Relaxed crystal structures

Mn3Cr(PO4)4 (Pm), relaxed in r2SCAN+U:
{"group": "Pm", "cell": {"a": 4.769, "b": 5.852, "c": 9.665, "beta": 90.91}, "sites": [["Mn", "1a", 0, 0, 0], ["Mn", "1a", 0.338, 0, 0.4948], ["Mn", "1b", 0.4971, 0.5, 0.9334], ["Cr", "1b", 0.8627, 0.5, 0.441], ["P", "1a", 0.5194, 0, 0.8108], ["P", "1a", 0.8077, 0, 0.3094], ["P", "1b", 0.0307, 0.5, 0.1226], ["P", "1b", 0.3088, 0.5, 0.6231], ["O", "1a", 0.1268, 0, 0.3333], ["O", "1a", 0.2041, 0, 0.8362], ["O", "1a", 0.5638, 0, 0.6543], ["O", "1a", 0.7589, 0, 0.153], ["O", "1b", 0.0867, 0.5, 0.2772], ["O", "1b", 0.2509, 0.5, 0.7773], ["O", "1b", 0.6198, 0.5, 0.5995], ["O", "1b", 0.7131, 0.5, 0.0955], ["O", "2c", 0.1753, 0.2952, 0.0507], ["O", "2c", 0.1502, 0.2985, 0.5479], ["O", "2c", 0.6703, 0.2051, 0.8799], ["O", "2c", 0.6654, 0.2077, 0.3801]]}

LaCu3Cr4O12 (Im-3), relaxed in r2SCAN+U:
{"group": "Im-3", "cell": {"a": 7.319}, "sites": [["La", "2a", 0, 0, 0], ["Cu", "6b", 0, 0.5, 0.5], ["Cr", "8c", 0.25, 0.25, 0.25], ["O", "24g", 0, 0.1731, 0.3109]]}

LaCu3Cr4O12 (Im-3), relaxed in r2SCANh:
{"group": "Im-3", "cell": {"a": 7.296}, "sites": [["La", "2a", 0, 0, 0], ["Cu", "6b", 0, 0.5, 0.5], ["Cr", "8c", 0.25, 0.25, 0.25], ["O", "24g", 0, 0.1725, 0.3119]]}

LiCr2P5O16 (Pc), relaxed in r2SCAN+U:
{"group": "Pc", "cell": {"a": 4.951, "b": 6.612, "c": 18.591, "beta": 90.74}, "sites": [["Li", "2a", -0.028, 0.0714, -0.0067], ["Cr", "2a", 0.0203, 0.3242, 0.5664], ["Cr", "2a", 0.5215, 0.3159, 0.8828], ["P", "2a", 0.0086, 0.0315, 0.8403], ["P", "2a", 0.041, 0.3717, 0.3986], ["P", "2a", 0.277, 0.2525, 0.7244], ["P", "2a", 0.5047, 0.3678, 0.052], ["P", "2a", 0.5341, 0.0373, 0.6065], ["O", "2a", 0.0569, 0.2019, 0.3356], ["O", "2a", 0.0802, 0.0916, 0.7601], ["O", "2a", 0.1209, 0.3658, 0.6687], ["O", "2a", 0.1955, 0.1307, 0.8947], ["O", "2a", 0.2097, 0.4242, 0.0426], ["O", "2a", 0.3254, 0.1265, 0.5568], ["O", "2a", 0.3283, 0.4429, 0.4084], ["O", "2a", 0.4184, 0.3704, 0.7814], ["O", "2a", 0.4954, 0.1102, 0.6868], ["O", "2a", 0.4958, 0.1969, 0.1149], ["O", "2a", 0.6214, 0.2593, 0.9865], ["O", "2a", 0.6816, 0.4674, 0.5822], ["O", "2a", 0.7153, 0.0678, 0.8538], ["O", "2a", 0.8251, 0.0673, 0.5864], ["O", "2a", 0.8513, 0.4704, 0.8692], ["O", "2a", 0.9414, 0.2571, 0.4647]]}

Fe3CrV4O16 (P2/m), relaxed in r2SCAN+U:
{"group": "P2/m", "cell": {"a": 6.143, "b": 5.596, "c": 8.26, "beta": 89.85}, "sites": [["Cr", "1a", 0, 0, 0], ["Fe", "1d", 0.5, 0, 0], ["Fe", "1f", 0, 0.5, 0.5], ["Fe", "1h", 0.5, 0.5, 0.5], ["V", "2m", 0.25, 0, 0.356], ["V", "2n", 0.2459, 0.5, 0.8582], ["O", "2m", 0.0347, 0, 0.235], ["O", "2m", 0.4688, 0, 0.2385], ["O", "2n", 0.0303, 0.5, 0.7388], ["O", "2n", 0.4641, 0.5, 0.7393], ["O", "4o", 0.2498, 0.2633, 0.477], ["O", "4o", 0.2456, 0.7653, 0.978]]}

FeCrTeO6 (P-421m), relaxed in r2SCAN+U:
{"group": "P-42_1m", "cell": {"a": 4.591, "c": 9.072}, "sites": [["Te", "2c", 0, 0.5, 0.7524], ["Cr", "2c", 0, 0.5, 0.0847], ["Fe", "2c", 0, 0.5, 0.4141], ["O", "4e", 0.298, 0.798, 0.7519], ["O", "4e", 0.3072, 0.8072, 0.0853], ["O", "4e", 0.308, 0.808, 0.4091]]}
